Relaxed structures: Sr2AuO2Br

In Sr2AuO2Br, every Br atom was replaced by Cl or I. Each began in the structure of Sr2AuO2Br, and the atoms and the lattice relaxed within its symmetry.

Sr2AuO2Br (R-3m), relaxed in vdW-DF2 (VASP):
{"group": "R-3m", "cell": {"a": 4.153, "c": 30.005}, "sites": [["Au", "3a", 0, 0, 0], ["Br", "3b", 0, 0, 0.5], ["O", "6c", 0, 0, 0.0693], ["Sr", "6c", 0, 0, 0.2445]]}

Sr2AuO2Br (R-3m), relaxed in r2SCAN+D3(BJ) (our DFT code):
{"group": "R-3m", "cell": {"a": 4.052, "c": 28.906}, "sites": [["Au", "3a", 0, 0, 0], ["Br", "3b", 0, 0, 0.5], ["O", "6c", 0, 0, 0.0693], ["Sr", "6c", 0, 0, 0.2448]]}

Sr2AuO2Cl (R-3m), relaxed in vdW-DF2 (VASP):
{"group": "R-3m", "cell": {"a": 4.119, "c": 29.056}, "sites": [["Au", "3a", 0, 0, 0], ["Cl", "3b", 0, 0, 0.5], ["O", "6c", 0, 0, 0.0715], ["Sr", "6c", 0, 0, 0.241]]}

Sr2AuO2Cl (R-3m), relaxed in r2SCAN+D3(BJ) (our DFT code):
{"group": "R-3m", "cell": {"a": 4.024, "c": 28.032}, "sites": [["Au", "3a", 0, 0, 0], ["Cl", "3b", 0, 0, 0.5], ["O", "6c", 0, 0, 0.0715], ["Sr", "6c", 0, 0, 0.2415]]}

Sr2AuO2I (R-3m), relaxed in vdW-DF2 (VASP):
{"group": "R-3m", "cell": {"a": 4.213, "c": 31.284}, "sites": [["Au", "3a", 0, 0, 0], ["I", "3b", 0, 0, 0.5], ["O", "6c", 0, 0, 0.0665], ["Sr", "6c", 0, 0, 0.2493]]}

Sr2AuO2I (R-3m), relaxed in r2SCAN+D3(BJ) (our DFT code):
{"group": "R-3m", "cell": {"a": 4.105, "c": 30.156}, "sites": [["Au", "3a", 0, 0, 0], ["I", "3b", 0, 0, 0.5], ["O", "6c", 0, 0, 0.0664], ["Sr", "6c", 0, 0, 0.2496]]}

Sr2AuO2Cl (R-3m), held on the lattice of Sr2AuO2Br, relaxed in r2SCAN (our DFT code):
{"group": "R-3m", "cell": {"a": 4.072, "c": 29.069}, "sites": [["Au", "3a", 0, 0, 0], ["Cl", "3b", 0, 0, 0.5], ["O", "6c", 0, 0, 0.0694], ["Sr", "6c", 0, 0, 0.243]]}

Sr2AuO2Cl (R-3m), held on the lattice of Sr2AuO2Br, relaxed in PBEsol (our DFT code):
{"group": "R-3m", "cell": {"a": 4.037, "c": 28.783}, "sites": [["Au", "3a", 0, 0, 0], ["Cl", "3b", 0, 0, 0.5], ["O", "6c", 0, 0, 0.0697], ["Sr", "6c", 0, 0, 0.2428]]}

Sr2AuO2Cl (R-3m), held on the lattice of Sr2AuO2Br, relaxed in vdW-DF2 (VASP):
{"group": "R-3m", "cell": {"a": 4.153, "c": 30.006}, "sites": [["Au", "3a", 0, 0, 0], ["Cl", "3b", 0, 0, 0.5], ["O", "6c", 0, 0, 0.0699], ["Sr", "6c", 0, 0, 0.2422]]}

Sr2AuO2Cl (R-3m), held on the lattice of Sr2AuO2Br, relaxed in r2SCAN+D3(BJ) (our DFT code):
{"group": "R-3m", "cell": {"a": 4.052, "c": 28.907}, "sites": [["Au", "3a", 0, 0, 0], ["Cl", "3b", 0, 0, 0.5], ["O", "6c", 0, 0, 0.0697], ["Sr", "6c", 0, 0, 0.2426]]}
